Trigonal Na4CaBi2 from first principles

This crystal was derived from Li4SrBi2 (R-3m; itself a constructed crystal) by replacing Sr by Ca, then replacing Li by Na.

Quantum ESPRESSO relaxed the cell in PBEsol, with PseudoDojo 0.4.1 norm-conserving PBEsol pseudopotentials, cutoffs of 80 Ry for the orbitals and 320 Ry for the density, and Gaussian smearing of 0.1 eV. That geometry also served for r2SCAN (GPAW). A copy was also relaxed with the machine-learned potential PET-MAD-S 1.6.

Computing times, on virtual CPUs of a shared Intel Xeon server
Method | k-points | One run
PBEsol (Quantum ESPRESSO) | 9×9×5 | 3.2 min on 16 CPUs
r2SCAN (GPAW) | 9×9×5 | not given
mTASK (VASP) | 9×9×5 | not given
PET-MAD-S 1.6 | n/a | under 1 s on 1 CPU
One run is the wall time to compute the 7-atom cell from scratch, at fixed geometry with those k-points, plus any analysis of its bands, orbitals and charges, which differs between methods.

Spin-orbit coupling is left out of the properties listed below, though the crystal holds Bi.

The crystal is trigonal (R-3m). Its primitive cell in JSON:
{"lattice_angstrom": [[2.6451, 4.5814, 0.0], [-2.6451, 4.5814, 0.0], [0.0, -3.0543, 8.5449]], "species": ["Na", "Na", "Na", "Na", "Ca", "Bi", "Bi"], "fractional": [[0.1367, 0.1367, 0.4101], [0.8633, 0.8633, 0.5899], [0.4003, 0.4003, 0.2008], [0.5997, 0.5997, 0.7992], [0.0, 0.0, 0.0], [0.2635, 0.2635, 0.7905], [0.7365, 0.7365, 0.2095]]}

At 0 K, PET-MAD-S 1.6 finds it unstable, with imaginary vibration in a supercell of 28 atoms (down to 27i cm⁻¹).

Method | Band gap (eV) | Formation energy (eV/atom) | Volume per atom (Å³) | Bulk modulus (GPa)
PBEsol | 0.00 | −0.488 | 29.59 | n/a
PET-MAD-S 1.6 | n/a | −0.625 | 30.03 | 23
r2SCAN | 0.49 | n/a | n/a | n/a

It has no band gap in PBEsol. mTASK in the program VASP disagrees on the band gap, giving 1.85 eV.